Relaxed crystal structures

Ir5Sn6Bi (I4mm), relaxed in r2SCAN:
{"group": "I4mm", "cell": {"a": 8.615, "c": 6.569}, "sites": [["Ir", "2a", 0, 0, 0], ["Ir", "8d", 0.248, 0, 0.3142], ["Sn", "4b", 0, 0.5, 0.0738], ["Sn", "8c", 0.2154, 0.2154, 0.9893], ["Bi", "2a", 0, 0, 0.5916]]}

Rh3Sn2Bi (P6mm), relaxed in r2SCAN:
{"group": "P6mm", "cell": {"a": 5.664, "c": 4.297}, "sites": [["Rh", "3c", 0.5, 0, 0], ["Sn", "2b", "1/3", "2/3", 0.5025], ["Bi", "1a", 0, 0, 0.0407]]}

Rh3Sn2Bi (P6/mmm), relaxed in r2SCAN:
{"group": "P6/mmm", "cell": {"a": 5.68, "c": 8.527}, "sites": [["Rh", "6i", 0.5, 0, 0.2493], ["Sn", "2c", "1/3", "2/3", 0], ["Sn", "2d", "1/3", "2/3", 0.5], ["Bi", "2e", 0, 0, 0.1914]]}

Rh3Sn2Bi (P-62m), relaxed in r2SCAN:
{"group": "P-62m", "cell": {"a": 5.685, "c": 8.518}, "sites": [["Rh", "6i", 0.4765, 0, 0.2495], ["Sn", "2c", "1/3", "2/3", 0], ["Sn", "2d", "1/3", "2/3", 0.5], ["Bi", "2e", 0, 0, 0.1909]]}

Ir3Sn2Bi (P-62m), relaxed in r2SCAN:
{"group": "P-62m", "cell": {"a": 5.716, "c": 8.585}, "sites": [["Ir", "6i", 0.4643, 0, 0.25], ["Sn", "2c", "1/3", "2/3", 0], ["Sn", "2d", "1/3", "2/3", 0.5], ["Bi", "2e", 0, 0, 0.1868]]}

Ir6Sn5Bi (P31m), relaxed in r2SCAN:
{"group": "P31m", "cell": {"a": 5.698, "c": 8.526}, "sites": [["Ir", "3c", 0.4647, 0, 0.25], ["Ir", "3c", 0.4613, 0, 0.7497], ["Sn", "2b", "1/3", "2/3", -0.0018], ["Sn", "2b", "1/3", "2/3", 0.4995], ["Bi", "1a", 0, 0, 0.1715], ["Sn", "1a", 0, 0, 0.7835]]}

Ir6Sn5Bi (P-6), relaxed in r2SCAN:
{"group": "P-6", "cell": {"a": 5.653, "c": 8.783}, "sites": [["Ir", "6l", 0.4568, 0.0021, 0.2546], ["Bi", "1c", "1/3", "2/3", 0], ["Sn", "1d", "1/3", "2/3", 0.5], ["Sn", "1e", "2/3", "1/3", 0], ["Sn", "1f", "2/3", "1/3", 0.5], ["Sn", "2g", 0, 0, 0.2571]]}

Rh6Sn5Bi (P-6), relaxed in r2SCAN:
{"group": "P-6", "cell": {"a": 5.619, "c": 8.704}, "sites": [["Rh", "6l", 0.4637, 0.0018, 0.2537], ["Bi", "1c", "1/3", "2/3", 0], ["Sn", "1d", "1/3", "2/3", 0.5], ["Sn", "1e", "2/3", "1/3", 0], ["Sn", "1f", "2/3", "1/3", 0.5], ["Sn", "2g", 0, 0, 0.2568]]}

Rh6Sn5Bi (P31m), relaxed in r2SCAN:
{"group": "P31m", "cell": {"a": 5.662, "c": 8.475}, "sites": [["Rh", "3c", 0.479, 0, 0.25], ["Rh", "3c", 0.4733, 0, 0.7499], ["Sn", "2b", "1/3", "2/3", -0.002], ["Sn", "2b", "1/3", "2/3", 0.5005], ["Bi", "1a", 0, 0, 0.1804], ["Sn", "1a", 0, 0, 0.7879]]}

Rh3Sn2Bi (P-62m), relaxed in r2SCAN:
{"group": "P-62m", "cell": {"a": 5.642, "c": 8.82}, "sites": [["Rh", "6i", 0.4604, 0, 0.2592], ["Bi", "2c", "1/3", "2/3", 0], ["Sn", "2d", "1/3", "2/3", 0.5], ["Sn", "2e", 0, 0, 0.2636]]}

Ir6Sn5Bi (P-62m), relaxed in r2SCAN:
{"group": "P-62m", "cell": {"a": 6.976, "c": 5.621}, "sites": [["Ir", "6i", 0.339, 0, 0.2527], ["Bi", "1a", 0, 0, 0], ["Sn", "2c", "1/3", "2/3", 0], ["Sn", "3g", 0.6687, 0, 0.5]]}

Rh6Sn5Bi (P21/m), relaxed in r2SCAN:
{"group": "P2_1/m", "cell": {"a": 5.816, "b": 11.847, "c": 6.634, "beta": 89.91}, "sites": [["Rh", "2e", 0.0057, 0.75, 0.2099], ["Rh", "4f", 0.0091, 0.0799, 0.2165], ["Rh", "2e", 0.5096, 0.75, 0.2733], ["Rh", "4f", 0.5044, 0.08, 0.2825], ["Bi", "2e", 0.2118, 0.75, 0.5868], ["Sn", "4f", 0.2108, 0.0844, 0.5901], ["Sn", "2e", 0.7098, 0.75, 0.9071], ["Sn", "4f", 0.7093, 0.0834, 0.9152]]}

Rh6Sn5Bi (P3), relaxed in r2SCAN:
{"group": "P3", "cell": {"a": 7.338, "c": 9.049}, "sites": [["Rh", "1a", 0, 0, 0.145], ["Rh", "1c", "2/3", "1/3", 0.4871], ["Rh", "1b", "1/3", "2/3", 0.821], ["Rh", "3d", 0.3507, 0.4264, 0.2836], ["Rh", "3d", 0.0216, 0.764, 0.6233], ["Rh", "3d", 0.6951, 0.095, 0.949], ["Sn", "1a", 0, 0, 0.8426], ["Bi", "1c", "2/3", "1/3", 0.1739], ["Bi", "1b", "1/3", "2/3", 0.5092], ["Sn", "3d", 0.9499, 0.2208, 0.3904], ["Sn", "3d", 0.62, 0.5591, 0.7242], ["Sn", "3d", 0.2845, 0.8911, 0.0532]]}
